Relaxed point defects in AgZn3InS5 (P1)

Each is one defect in a periodic cell, named by the atoms that it adds and removes. Nearby atoms may have rearranged, and its site needn't be the most stable one. Unless it was free, the lattice is the bulk crystal's, which may come from another functional.

Ag in place of one S atom (Ag9In8S39Zn24, charge +2, atomic moments summing to 0.7 μB), relaxed in r2SCAN:
80
Lattice="-6.4242 3.4016 9.8259 6.4424 3.406 9.8244 0.0142 13.5775 0.0135" pbc="T T T"
Ag 0.138 7.096 0.363
Zn -0.017 3.344 2.056
S -0.697 5.598 2.137
Zn 0.005 10.227 2.1
S -0.736 12.428 2.105
S -0.874 2.23 3.918
S 2.373 6.891 3.877
S -0.814 9.009 3.896
S 2.322 13.689 3.87
Zn 0.042 6.815 3.985
Zn -0.015 13.636 3.971
Zn 0.017 3.325 5.797
S -0.702 5.559 5.788
Zn 0.008 10.156 5.766
S -0.642 12.393 5.846
S 2.316 3.231 5.87
Ag 3.187 5.596 5.912
S 2.358 10.065 5.858
Ag 3.13 12.504 5.906
Ag -3.246 5.58 5.96
Ag -3.157 12.445 5.956
S -0.812 9.114 7.683
S -0.902 15.948 7.727
Zn 2.475 8.979 7.825
Zn -3.164 9.129 7.82
Zn -3.229 15.944 7.804
Zn 3.203 15.906 7.796
In -0.145 6.719 7.869
Ag 4.534 11.014 7.89
In -0.04 13.656 7.886
S 2.357 6.769 8.016
S 2.444 13.699 8.04
S -3.783 6.935 8.064
S -3.881 13.696 8.052
S -3.929 3.527 9.726
S 2.554 3.496 9.723
Ag 0.194 10.163 9.735
S -3.87 10.304 9.709
S 2.782 10.294 9.711
Ag 6.341 3.563 9.831
Zn -3.136 5.735 9.926
Zn 3.212 5.72 9.922
S 5.477 6.046 9.926
Zn -3.162 12.513 9.914
S 5.539 12.72 9.929
Ag 0.053 16.908 9.86
S -0.833 5.723 10.006
S -0.827 12.523 9.951
Zn 3.168 12.68 9.952
In 3.296 9.017 11.847
In -3.166 9.075 11.757
In -3.205 15.888 11.754
In 3.234 15.913 11.803
S -4.063 6.741 11.858
S 2.335 6.73 11.874
Zn -0.038 6.802 11.888
S -0.688 9.034 11.856
S -4.055 13.524 11.864
Zn -0.042 13.529 11.873
S 2.35 13.549 11.918
S -0.741 15.732 11.97
S -0.895 5.582 13.698
S 2.367 10.289 13.713
Zn 0.003 17.03 13.708
Zn -3.246 5.665 13.816
Zn 3.222 5.657 13.826
Zn 0.038 10.182 13.76
Zn -3.204 12.431 13.803
S -0.834 12.393 13.782
Zn 3.293 12.409 13.808
S 2.32 17.076 13.763
Zn 0.305 13.729 15.228
Zn -0.037 6.743 15.505
S -0.742 8.981 15.553
S 2.29 6.632 15.678
S 2.462 13.451 15.688
S -0.667 15.725 15.79
S -0.89 19.357 17.499
In 0.549 8.987 17.717
In 0.136 17.167 17.724

Ag in place of one S atom (Ag9In8S39Zn24, charge -2, atomic moments summing to 0.6 μB), loosely relaxed in r2SCAN:
80
Lattice="-6.4242 3.4016 9.8259 6.4424 3.406 9.8244 0.0142 13.5775 0.0135" pbc="T T T"
Ag 0.155 7.25 0.652
Zn -0.069 3.308 2.001
S -0.714 12.521 2.134
S -0.785 5.55 2.18
Zn -0.041 10.308 2.211
S -0.872 2.273 3.941
S 2.322 6.896 3.914
S 2.33 13.705 3.891
Zn -0.017 6.821 4.01
S -0.85 9.026 3.99
Zn -0.011 13.675 4.006
Zn 0.053 3.361 5.823
S 2.357 3.249 5.877
S -0.678 5.603 5.876
S 2.322 10.022 5.898
Zn 0.02 10.147 5.878
S -0.672 12.404 5.859
Ag -3.227 12.458 5.947
Ag -3.228 5.622 5.981
Ag 3.262 5.631 5.975
Ag 3.181 12.406 5.981
S -0.958 9.145 7.735
Zn 3.385 15.83 7.741
S -0.94 15.92 7.674
Zn -3.317 9.045 7.788
Zn 3.359 9.116 7.791
Zn -3.303 15.855 7.783
In -0.001 6.869 7.9
In -0.013 13.652 7.897
S -3.985 6.866 8.038
S 2.463 6.934 8.048
S -4.011 13.647 8.048
S 2.44 13.666 8.061
S 2.597 3.49 9.643
S -3.929 3.516 9.691
Ag 0.088 3.474 9.66
S 2.553 10.298 9.726
Ag 0.041 10.2 9.8
S -3.878 10.292 9.767
Zn -3.217 5.736 9.861
Zn 3.27 5.723 9.872
S 5.576 5.732 9.915
Zn -3.204 12.539 9.871
S -0.879 5.819 9.964
Zn 3.17 12.533 9.955
S -0.875 12.584 9.963
S 5.425 12.846 10.176
S -0.745 15.833 11.748
In -3.222 15.919 11.748
In 3.268 15.907 11.732
S -4.103 6.743 11.846
S 2.35 6.744 11.833
In -3.189 9.077 11.803
In 3.189 9.105 11.774
Zn -0.032 6.852 11.862
S -0.718 9.065 11.941
S -4.077 13.554 11.884
Zn -0.073 13.607 11.889
S 2.304 13.581 11.898
Zn 0.003 17.165 13.535
S -0.871 5.733 13.692
S 2.338 10.302 13.736
S -0.862 12.38 13.738
S 2.345 17.108 13.665
Zn -3.22 5.683 13.799
Zn 3.207 5.68 13.813
Zn 3.238 12.449 13.797
Zn -3.228 12.467 13.838
Zn -0.012 10.153 13.89
S -0.786 15.914 15.244
Zn 0.104 13.8 15.311
S 2.327 6.662 15.675
S -0.644 8.948 15.746
S 2.367 13.469 15.653
Zn -0.015 6.654 15.762
S -0.797 18.921 17.462
In -0.164 10.592 17.691
Ag -0.606 13.253 17.748
In 0.121 15.9 17.661
Ag -0.046 20.282 19.393

Ag in place of one Zn atom (Ag9In8S40Zn23, charge -1), relaxed in r2SCAN:
80
Lattice="-6.4242 3.4016 9.8259 6.4424 3.406 9.8244 0.0142 13.5775 0.0135" pbc="T T T"
Zn -0.066 3.413 2.086
S -0.759 5.642 2.114
Zn -0.04 10.172 2.072
S -0.744 12.392 2.143
S -0.876 2.227 3.934
S 2.324 6.913 3.906
S -0.865 9.018 3.926
S 2.353 13.679 3.884
Zn -0.015 6.822 3.985
Zn 0.018 13.627 3.974
Zn 0.026 3.342 5.814
Zn 0.032 10.125 5.814
S -0.638 12.387 5.848
S 2.332 3.229 5.908
Ag -3.194 5.594 5.903
S -0.657 5.594 5.859
Ag 3.21 5.596 5.915
S 2.342 10.053 5.872
Ag -3.161 12.421 5.89
Ag 3.231 12.42 5.929
Zn -3.247 9.09 7.735
S -0.894 9.12 7.691
S -0.887 15.899 7.711
Zn 3.223 9.099 7.771
Zn -3.229 15.811 7.804
Zn 3.226 15.871 7.815
In 0.037 6.832 7.905
S -3.99 6.938 7.891
In 0.012 13.621 7.892
S 2.519 6.893 8.013
S -3.953 13.592 8.004
S 2.481 13.664 8.039
S 2.588 3.5 9.719
S -3.856 10.272 9.713
S 2.547 10.291 9.7
S -3.921 16.917 9.695
Ag 6.433 3.409 9.82
Ag -6.38 10.202 9.81
Ag 0.013 10.187 9.804
Ag 0.065 16.932 9.82
Ag -3.202 5.736 9.944
Zn 3.249 5.741 9.889
Zn -3.217 12.498 9.904
Zn 3.224 12.51 9.898
S -0.699 5.761 9.956
S 5.576 5.828 9.95
S -0.877 12.59 9.965
S 5.556 12.598 9.961
In -3.211 15.867 11.746
In -3.222 9.076 11.786
In 3.224 9.109 11.76
In 3.234 15.878 11.787
Zn -0.009 6.795 11.863
S 2.389 6.754 11.866
S -0.742 9.017 11.943
S -4.082 13.501 11.872
S 2.352 13.529 11.853
Zn -0.04 13.579 11.899
S -4.16 6.816 12.008
S -0.736 15.795 11.96
S -0.858 5.65 13.735
S 2.329 10.304 13.701
S 2.33 17.096 13.711
Zn -3.227 5.677 13.83
Zn 3.217 5.663 13.825
Zn -0.012 10.215 13.805
S -0.852 12.418 13.754
Zn 3.218 12.449 13.817
Zn -3.211 12.451 13.829
Zn -0.015 17.036 13.799
Zn 0.038 6.741 15.626
Zn 0.042 13.546 15.63
S 2.347 6.631 15.705
S -0.678 8.984 15.67
S 2.349 13.491 15.656
S -0.661 15.795 15.674
S -0.88 12.559 17.525
S -0.871 19.309 17.535
In 0.033 10.262 17.683
In 0.025 17.023 17.71

Ag in place of one In atom (Ag9In7S40Zn24, charge -2), relaxed in r2SCAN:
80
Lattice="-6.4242 3.4016 9.8259 6.4424 3.406 9.8244 0.0142 13.5775 0.0135" pbc="T T T"
Zn 0.009 3.377 2.055
S -0.763 5.599 2.131
Zn -0.021 10.17 2.062
S -0.74 12.401 2.12
S -0.863 2.225 3.929
S 2.31 6.904 3.9
S -0.86 9.037 3.917
S 2.343 13.645 3.917
Zn 0.054 6.837 3.973
Zn 0.003 13.618 3.981
Zn 0.047 3.357 5.803
Zn 0.046 10.116 5.815
S 2.351 3.235 5.865
S -0.68 5.59 5.851
Ag 3.206 5.647 5.868
S 2.351 10.068 5.894
S -0.662 12.381 5.853
Ag -3.21 5.615 5.954
Ag -3.205 12.394 5.953
Ag 3.257 12.414 5.962
S -0.897 9.124 7.688
S -0.867 15.917 7.709
Zn 3.207 9.074 7.782
Zn -3.262 9.161 7.827
Zn -3.207 15.892 7.785
Zn 3.232 15.873 7.776
In -0.015 6.833 7.888
In 0.002 13.617 7.893
S -3.947 6.893 8.03
S 2.462 6.869 8.035
S -3.944 13.697 8.023
S 2.473 13.676 8.041
S -3.86 3.502 9.695
S 2.559 3.487 9.701
S -3.898 10.306 9.675
S 2.576 10.285 9.714
Ag -6.387 3.418 9.806
Ag 0.02 3.426 9.812
Ag -6.37 10.187 9.827
Ag 0.022 10.169 9.821
Zn 3.227 5.725 9.891
S 5.55 5.802 9.945
Zn -3.229 12.44 9.868
Zn 3.223 12.508 9.896
Zn -3.235 5.776 9.952
S -0.879 5.799 9.964
S -0.872 12.592 9.952
S 5.551 12.602 9.956
Ag -3.163 9.045 11.747
In 3.221 9.081 11.784
S -4.071 13.523 11.848
In -3.22 15.866 11.766
In 3.233 15.873 11.772
S -4.116 6.678 11.864
S 2.372 6.714 11.855
Zn -0.041 6.851 11.893
S -0.643 9.016 11.931
S 2.352 13.53 11.854
Zn -0.053 13.564 11.899
S -0.739 15.799 11.949
S -0.866 5.626 13.739
Zn -3.257 5.674 13.75
Zn 0.001 10.187 13.746
S 2.364 10.3 13.733
S -0.858 12.411 13.75
S 2.347 17.075 13.719
Zn 3.228 5.655 13.807
Zn -3.255 12.38 13.849
Zn 3.236 12.444 13.815
Zn -0.007 17.03 13.8
Zn 0.019 6.751 15.612
Zn 0.037 13.512 15.619
S 2.339 6.646 15.68
S -0.659 8.998 15.68
S 2.345 13.441 15.666
S -0.637 15.786 15.681
S -0.883 12.523 17.526
S -0.857 19.309 17.539
In 0.035 10.234 17.703
In 0.038 17.016 17.715

Ag in place of one In atom (Ag9In7S40Zn24, charge -1, atomic moments summing to 0.8 μB), relaxed in r2SCAN:
80
Lattice="-6.4242 3.4016 9.8259 6.4424 3.406 9.8244 0.0142 13.5775 0.0135" pbc="T T T"
Zn 0.012 3.375 2.05
S -0.763 5.603 2.12
Zn -0.036 10.173 2.065
S -0.741 12.401 2.117
S -0.863 2.228 3.916
S 2.307 6.918 3.851
S -0.861 9.037 3.929
S 2.342 13.649 3.921
Zn 0.018 6.84 3.957
Zn -0.001 13.618 3.977
Zn 0.046 3.343 5.794
S -0.664 5.595 5.835
Ag 3.188 5.665 5.832
Zn 0.034 10.127 5.821
S 2.354 3.245 5.852
S 2.346 10.038 5.885
Ag -3.205 12.399 5.933
S -0.663 12.384 5.855
Ag -3.203 5.608 5.957
Ag 3.247 12.396 5.96
S -0.9 9.127 7.709
S -0.87 15.918 7.703
Zn 3.202 9.081 7.793
Zn -3.21 15.88 7.782
Zn 3.233 15.871 7.769
In -0.02 6.83 7.885
Zn -3.251 9.111 7.876
In 0.004 13.621 7.893
S -3.956 6.87 8.039
S 2.465 6.863 7.989
S -3.948 13.676 8.026
S 2.477 13.669 8.042
S -3.87 3.487 9.695
S 2.557 3.485 9.691
S 2.567 10.284 9.723
Ag -6.397 3.418 9.805
Ag 0.022 3.414 9.809
Ag -6.382 10.165 9.82
Ag 0.019 10.181 9.829
S -3.911 10.315 9.751
Zn 3.23 5.719 9.863
S 5.552 5.807 9.937
Zn -3.227 12.482 9.892
Zn 3.226 12.512 9.908
Zn -3.235 5.742 9.953
S -0.88 5.792 9.955
S -0.877 12.592 9.959
S 5.558 12.587 9.958
S 2.373 6.713 11.833
Ag -3.129 9.088 11.763
In 3.215 9.077 11.789
In -3.211 15.879 11.774
In 3.232 15.877 11.769
S -4.102 6.701 11.855
Zn -0.035 6.831 11.88
S -0.64 9.011 11.937
S -4.077 13.534 11.863
S 2.355 13.528 11.875
Zn -0.047 13.573 11.898
S -0.734 15.803 11.949
S -0.865 5.63 13.728
Zn -3.251 5.666 13.746
S 2.375 10.304 13.742
S 2.345 17.078 13.717
Zn 3.226 5.656 13.801
Zn 0.027 10.212 13.751
Zn -3.223 12.413 13.83
S -0.842 12.416 13.757
Zn 3.234 12.456 13.848
Zn -0.007 17.03 13.801
Zn 0.021 6.742 15.607
Zn 0.045 13.52 15.636
S 2.339 6.646 15.677
S -0.673 8.996 15.654
S 2.355 13.434 15.734
S -0.644 15.781 15.679
S -0.885 12.523 17.533
S -0.857 19.312 17.535
In 0.023 10.227 17.689
In 0.028 17.017 17.714

Zn in place of one S atom (Ag8In8S39Zn25, charge +2), relaxed in r2SCAN:
80
Lattice="-6.4242 3.4016 9.8259 6.4424 3.406 9.8244 0.0142 13.5775 0.0135" pbc="T T T"
Zn -0.067 3.341 2.094
S -0.753 5.556 2.103
Zn -0.032 10.152 2.119
S -0.807 12.345 2.206
S -0.879 2.193 3.917
S 2.322 6.889 3.903
S -0.869 8.978 3.939
S 2.34 13.698 3.903
Zn -0.013 6.793 3.969
Zn 0 13.587 4
Zn 0.008 3.329 5.778
S 2.329 3.273 5.788
S -0.672 5.565 5.847
Zn 0.028 10.109 5.804
S -0.695 12.353 5.842
Ag -3.204 5.612 5.912
Ag 3.26 5.617 5.907
S 2.338 10.053 5.869
Ag -3.23 12.419 5.896
Ag 3.225 12.421 5.939
Zn 3.263 15.44 7.241
S -0.892 9.143 7.715
Zn -3.181 15.842 7.746
S -0.834 15.876 7.687
Zn -3.224 9.1 7.787
Zn 3.209 9.125 7.771
In -0.039 6.854 7.854
In -0.052 13.543 7.886
S -3.95 6.874 8.018
S 2.452 6.879 7.97
S -3.953 13.67 8.032
S 2.422 13.57 8.091
Zn 4.312 3.506 9.564
S -3.691 3.494 9.708
S -3.885 10.294 9.708
S 2.557 10.271 9.734
Ag -6.395 10.185 9.835
Ag 0.034 10.205 9.818
S 5.481 5.682 9.885
Zn -3.161 5.775 9.88
Zn -3.208 12.51 9.907
Ag -0.358 16.943 9.852
S -0.819 5.819 9.968
Zn 3.236 6.253 9.958
Zn 3.236 12.483 9.988
S -0.885 12.59 9.994
S 5.561 12.577 10.009
Ag -6.006 16.765 10.211
In 3.052 16.012 11.537
S -4.116 6.748 11.8
In -3.225 9.119 11.765
In 3.224 9.18 11.841
In -3.156 15.829 11.843
Zn -0.07 6.837 11.918
S 2.327 6.805 11.941
S -0.757 9.042 11.944
S -4.081 13.513 11.867
Zn -0.01 13.555 11.918
S 2.353 13.588 11.857
S -0.683 15.795 12.016
Zn -3.227 5.681 13.712
S 2.342 17.065 13.663
S -0.868 5.647 13.764
Zn 3.213 5.606 13.844
Zn -0.006 10.261 13.781
S 2.33 10.364 13.76
Zn -3.211 12.445 13.831
S -0.859 12.437 13.777
Zn 3.221 12.529 13.828
Zn 0.028 17.048 13.858
Zn 0.051 6.79 15.598
S 2.341 6.646 15.695
S -0.661 8.997 15.652
Zn 0.038 13.547 15.658
S 2.338 13.462 15.721
S -0.669 15.826 15.727
In 0.044 10.251 17.642
S -0.883 12.52 17.557
S -0.956 19.359 17.59
In 0.037 16.976 17.787

Zn in place of one S atom (Ag8In8S39Zn25, charge +4), loosely relaxed in r2SCAN:
80
Lattice="-6.4242 3.4016 9.8259 6.4424 3.406 9.8244 0.0142 13.5775 0.0135" pbc="T T T"
Ag 1.09 1.127 1.872
Zn -0.026 10.105 2.026
S -0.763 12.424 2.008
Zn -0.121 3.532 2.092
S -0.83 5.669 2.052
S -0.883 2.229 3.897
Zn -0.046 6.841 3.926
S 2.282 6.892 3.871
S -0.918 9.031 3.882
S 2.369 13.662 3.917
Zn -0.019 13.588 4.09
Ag -3.288 12.392 5.678
S 2.31 3.268 5.822
Zn -0.003 3.377 5.78
S -0.666 5.601 5.809
Zn 0.008 10.064 5.78
S 2.302 10.054 5.83
S -0.748 12.329 5.827
Ag 3.204 5.631 5.858
Ag -3.158 5.593 5.985
Ag 3.19 12.385 6.083
Zn 3.305 15.529 7.323
Zn -3.265 15.753 7.628
S -0.94 15.891 7.636
S -0.926 9.13 7.68
Zn 3.166 9.099 7.728
Zn -3.246 9.098 7.751
In -0.062 6.843 7.852
S 2.43 6.86 7.949
S -3.943 13.576 7.919
In -0.098 13.588 7.877
S -4.002 6.882 7.989
S 2.373 13.669 8.111
S -3.931 10.289 9.649
S -4.124 3.409 9.662
S 2.518 10.281 9.668
Zn 6.26 16.901 9.688
Zn -3.252 5.773 9.833
Ag 0.01 10.182 9.772
Zn -3.218 12.477 9.837
Ag -0.577 16.944 9.796
S 5.529 5.653 9.904
S -0.928 5.798 9.94
Zn 3.296 6.245 9.899
Zn 3.25 12.461 9.891
S -0.906 12.562 9.948
S 5.547 12.586 9.931
In -3.196 9.223 11.721
S -4.1 6.839 11.824
In 3.136 9.177 11.768
S -4.106 13.455 11.815
In -3.199 15.741 11.781
Zn -0.122 6.805 11.878
S 2.298 6.781 11.85
S -0.755 9.024 11.9
S 2.296 13.392 11.871
Zn -0.104 13.515 11.893
S -0.743 15.766 11.942
In 3.338 15.456 12.548
S 2.208 17.236 13.61
S -0.892 12.391 13.75
S -0.881 5.643 13.753
Zn -3.205 5.734 13.761
Zn 3.227 5.752 13.784
Zn -0.053 10.209 13.772
S 2.282 10.203 13.79
Zn -3.231 12.418 13.826
Zn -0.134 17.012 13.811
Zn 3.169 12.303 13.863
Zn 0.031 6.786 15.594
S -0.724 8.969 15.64
Zn -0.004 13.499 15.615
S 2.314 6.68 15.656
S 2.31 13.441 15.659
S -0.731 15.763 15.66
S -0.927 12.501 17.516
In -0.004 10.237 17.608
S -0.878 19.297 17.578
In 0.045 16.916 17.682
Ag 0.012 13.597 19.576

Zn in place of one S atom (Ag8In8S39Zn25, charge -2), relaxed in r2SCAN:
80
Lattice="-6.4242 3.4016 9.8259 6.4424 3.406 9.8244 0.0142 13.5775 0.0135" pbc="T T T"
Zn -0.07 3.365 2.061
Zn -0.021 10.169 2.096
S -0.497 12.386 2.148
S -0.722 5.617 2.153
S -0.873 2.212 3.921
S -0.855 8.978 3.93
S 2.396 13.689 3.911
Zn 0.022 6.803 4.022
S 2.373 6.834 3.975
Zn 0.042 13.601 3.994
S 2.371 3.157 5.8
Zn 0.083 3.307 5.775
S 2.339 10.028 5.835
Zn 0.024 10.116 5.796
Ag 3.35 12.329 5.822
S -0.685 12.351 5.839
Ag -3.246 12.482 5.828
S -0.637 5.561 5.899
Ag -3.173 5.557 5.961
Ag 3.179 5.519 6.149
S -0.937 15.804 7.609
S -0.846 9.092 7.711
Zn -3.177 9.067 7.788
Zn 3.233 9.175 7.777
Zn -3.265 15.808 7.776
In 0.12 6.807 7.917
In 0.023 13.543 7.88
Zn 2.949 15.649 7.893
S -3.976 6.88 8.009
S 2.47 13.38 7.952
S -3.988 13.615 8.042
S 2.551 7.008 8.112
Zn 2.03 3.816 9.188
Ag -0.448 3.406 9.742
S -3.847 3.479 9.703
S -3.854 10.255 9.729
Ag -6.398 10.216 9.848
Ag 0.066 10.186 9.814
S 2.592 10.302 9.766
Zn -3.24 5.742 9.874
Zn -3.18 12.485 9.895
S 5.515 5.817 9.965
S -0.912 5.894 9.99
S -0.86 12.576 9.978
Zn 3.18 12.554 10.009
S 5.548 12.597 9.982
Zn 3.079 5.672 10.155
In 3.453 16.238 11.131
S -4.091 6.741 11.831
In -3.207 9.085 11.806
In -3.246 15.827 11.8
Zn -0.016 6.845 11.938
In 3.243 9.176 11.852
S -4.036 13.444 11.869
Zn 0.068 13.573 11.894
S 2.381 13.59 11.898
S -0.751 15.787 11.941
S 2.334 6.899 12.023
S -0.74 9.062 11.973
S 2.408 17.04 13.572
S -0.827 5.634 13.744
Zn -3.169 5.654 13.748
Zn 0.024 10.244 13.848
S 2.361 10.339 13.82
Zn -3.168 12.395 13.837
S -0.818 12.433 13.767
Zn 3.195 12.522 13.788
Zn 0.132 17.032 13.751
Zn 3.171 5.578 13.856
Zn 0.101 13.554 15.642
S 2.303 6.635 15.721
Zn -0.013 6.732 15.681
S -0.68 9.005 15.703
S 2.401 13.467 15.738
S -0.576 15.808 15.651
S -0.847 12.575 17.533
S -1.008 19.297 17.54
In -0.019 10.253 17.746
In -0.027 17.051 17.731
Ag 0.011 6.809 19.584

Zn in place of one S atom (Ag8In8S39Zn25, charge -4), loosely relaxed in r2SCAN:
80
Lattice="-6.4242 3.4016 9.8259 6.4424 3.406 9.8244 0.0142 13.5775 0.0135" pbc="T T T"
Ag 0.135 6.631 0.463
Zn -0.026 10.151 2.044
Zn -0.009 3.214 2.058
S -0.699 12.373 2.153
S -0.849 5.449 2.285
S 2.384 6.795 3.844
S -0.808 8.957 3.883
S 2.393 13.604 3.947
S -0.825 2.189 4.016
Zn 0.113 6.787 4.014
Zn 0.06 13.592 3.998
Zn 0.129 3.353 5.841
Zn 0.026 10.087 5.805
S -0.651 12.363 5.844
S 2.429 3.247 5.897
S -0.618 5.58 5.886
S 2.303 9.96 5.932
Ag -3.199 12.509 5.929
Ag -3.162 5.686 6.006
Ag 3.299 5.709 5.962
Ag 3.328 12.259 5.976
S -0.982 9.142 7.686
Zn -3.391 9.177 7.678
S -0.814 15.942 7.731
Zn -3.153 16.09 7.748
Zn 3.334 15.796 7.767
In -0.014 6.859 7.949
In -0.031 13.598 7.892
S -3.862 13.933 7.936
S 2.446 13.63 7.989
S -3.811 6.915 8.084
S 2.454 6.963 8.093
Zn 3.263 9.273 8.076
S -4.678 10.916 8.732
S 2.595 3.455 9.649
S -3.85 3.559 9.712
Zn -3.353 12.539 9.749
Ag 0.085 3.419 9.84
Zn 3.305 5.713 9.844
Ag -0.334 10.08 9.936
S 2.212 10.392 9.903
Zn 3.149 12.504 9.885
S -1.006 12.575 9.929
S 5.582 5.584 10.048
Zn -3.191 5.815 9.991
S -0.841 5.782 10.036
S 5.455 12.591 9.994
In -3.254 9.237 11.222
In -3.212 15.863 11.75
In 3.276 15.885 11.741
S 2.396 6.692 11.836
In 3.12 9.09 11.779
S -4.074 13.503 11.827
S 2.296 13.576 11.798
S -4.113 6.666 11.933
Zn 0.007 6.804 11.942
Zn -0.11 13.496 11.901
S -0.731 15.761 11.913
S -0.686 8.933 12.116
S -0.862 12.344 13.742
Zn 3.291 12.409 13.661
Zn 0.011 17.073 13.735
S 2.36 17.119 13.651
Zn -3.217 5.649 13.799
S -0.852 5.637 13.762
Zn 3.271 5.671 13.808
S 2.368 10.298 13.778
Zn -0.008 10.121 13.934
Zn -3.236 12.325 13.902
S 2.521 13.527 15.431
S -0.593 15.78 15.506
S 2.367 6.732 15.622
Zn 0.183 13.464 15.627
Zn 0.021 6.713 15.707
S -0.596 8.941 15.837
S -0.783 19.039 17.517
Zn -0.88 12.923 17.614
In 0.192 16.623 17.674
In 0.002 10.541 17.855
Ag 0.069 20.24 19.534

Zn in place of one S atom (Ag8In8S39Zn25, charge +1, atomic moments summing to 0.6 μB), loosely relaxed in r2SCAN:
80
Lattice="-6.4242 3.4016 9.8259 6.4424 3.406 9.8244 0.0142 13.5775 0.0135" pbc="T T T"
Ag 0.103 13.599 0.2
Zn -0.028 3.392 2.11
S -0.743 5.599 2.134
Zn -0.027 10.189 2.127
S -0.757 12.37 2.188
S -0.871 2.21 3.928
S 2.332 6.893 3.917
S 2.352 13.705 3.914
Zn -0.015 6.819 3.984
S -0.856 9.002 3.952
Zn -0.003 13.591 3.988
Zn 0.01 3.336 5.786
S 2.337 3.286 5.776
Zn 0.03 10.123 5.818
Ag -3.194 5.548 5.932
S -0.66 5.575 5.863
S 2.344 10.09 5.861
Ag -3.226 12.409 5.883
S -0.684 12.369 5.856
Ag 3.257 5.643 5.966
Ag 3.239 12.442 5.96
Zn 3.239 15.417 7.214
S -0.883 9.15 7.731
S -0.83 15.903 7.715
Zn -3.213 9.095 7.797
Zn 3.231 9.167 7.763
Zn -3.192 15.866 7.78
In -0.006 6.861 7.871
In -0.057 13.567 7.899
S -3.913 6.865 8.018
S 2.457 6.975 7.959
S -3.946 13.667 8.033
S 2.415 13.575 8.116
Zn 3.757 3.578 9.31
S -3.831 3.484 9.72
S -3.882 10.289 9.719
S 2.569 10.272 9.739
Zn 3.221 5.927 9.819
Ag 0.049 10.212 9.84
Zn -3.162 5.73 9.885
S 5.597 5.829 9.949
Ag -6.403 10.205 9.852
Zn -3.205 12.508 9.909
Ag -0.201 16.942 9.872
S -0.81 5.793 9.965
Zn 3.24 12.475 10.017
S -0.882 12.594 9.998
S 5.562 12.603 10.015
In 3.116 15.891 11.536
S 2.359 6.731 11.837
S -4.071 6.768 11.811
In -3.194 9.131 11.783
In 3.226 9.1 11.812
In -3.191 15.854 11.82
Zn -0.027 6.8 11.918
S -4.068 13.519 11.869
Zn 0.006 13.537 11.935
S 2.35 13.48 11.916
S -0.724 9.017 11.961
S -0.705 15.777 12.005
S 2.369 17.031 13.64
Zn -3.199 5.688 13.709
S -0.845 5.637 13.778
Zn 3.206 5.59 13.795
Zn -0.002 10.247 13.806
S 2.341 10.282 13.76
S -0.855 12.432 13.793
Zn -3.208 12.454 13.84
Zn 0.067 17.03 13.828
Zn 3.236 12.45 13.851
Zn 0.036 6.793 15.641
S 2.333 6.597 15.684
S -0.656 9.013 15.698
S 2.359 13.444 15.722
Zn 0.062 13.563 15.657
S -0.654 15.837 15.721
S -0.862 12.56 17.552
S -0.985 19.352 17.604
In 0.066 10.286 17.695
In 0.037 16.997 17.789

Zn in place of one S atom (Ag8In8S39Zn25, charge +3, atomic moments summing to 0.7 μB), loosely relaxed in r2SCAN:
80
Lattice="-6.4242 3.4016 9.8259 6.4424 3.406 9.8244 0.0142 13.5775 0.0135" pbc="T T T"
Ag 1.129 1.107 1.859
S -0.668 12.497 1.928
S -0.834 5.657 2.049
Zn -0.033 10.186 2.012
Zn -0.151 3.502 2.067
S -0.928 9.021 3.846
S -0.893 2.223 3.893
Zn -0.049 6.842 3.916
S 2.282 6.887 3.861
S 2.388 13.667 3.941
Zn -0.014 13.576 4.043
Zn -0.034 10.084 5.746
S 2.306 3.271 5.823
Zn -0.013 3.364 5.765
S -0.661 5.599 5.802
Ag 3.216 5.628 5.844
S 2.269 10.039 5.829
S -0.766 12.353 5.815
Ag -3.366 12.452 5.837
Ag -3.149 5.601 6.005
Ag 3.183 12.358 6.079
Zn 3.306 15.532 7.325
Zn -3.255 15.792 7.636
S -0.928 15.89 7.637
Zn -3.261 9.107 7.742
S -0.937 9.138 7.667
Zn 3.151 9.082 7.719
In -0.064 6.852 7.841
S 2.428 6.844 7.94
In -0.082 13.58 7.862
S -4.005 6.894 7.999
S -3.986 13.636 7.994
S 2.388 13.66 8.1
S -4.037 3.441 9.637
S -3.949 10.292 9.647
S 2.521 10.262 9.656
Zn 6.32 16.897 9.671
Zn -3.234 5.775 9.833
Ag 0.011 10.198 9.762
Ag -0.551 16.924 9.815
S 5.529 5.67 9.88
S -0.91 5.794 9.929
Zn 3.297 6.245 9.899
Zn -3.238 12.482 9.86
Zn 3.214 12.464 9.923
S -0.933 12.566 9.928
S 5.523 12.599 9.944
In -3.202 9.214 11.709
S -4.109 6.833 11.823
In 3.128 9.169 11.766
S 2.24 13.349 11.835
S -4.108 13.463 11.833
In -3.2 15.752 11.788
Zn -0.1 6.801 11.866
S 2.309 6.776 11.852
S -0.758 9.022 11.889
Zn -0.088 13.503 11.874
S -0.755 15.754 11.956
In 3.533 15.245 12.912
S 2.209 17.214 13.57
S -0.882 5.655 13.74
S -0.907 12.391 13.743
Zn -3.202 5.734 13.765
Zn 3.199 5.675 13.803
Zn -0.053 10.216 13.761
S 2.28 10.18 13.8
Zn 3.12 12.303 13.804
Zn -3.241 12.421 13.826
Zn -0.071 17.029 13.797
Zn 0.043 6.788 15.578
S -0.715 8.98 15.637
Zn -0.02 13.512 15.604
S 2.323 6.695 15.654
S 2.289 13.425 15.653
S -0.735 15.78 15.651
S -0.941 12.513 17.508
In -0.007 10.255 17.606
S -0.875 19.317 17.558
In 0.007 16.924 17.69
Ag -0.015 13.616 19.579
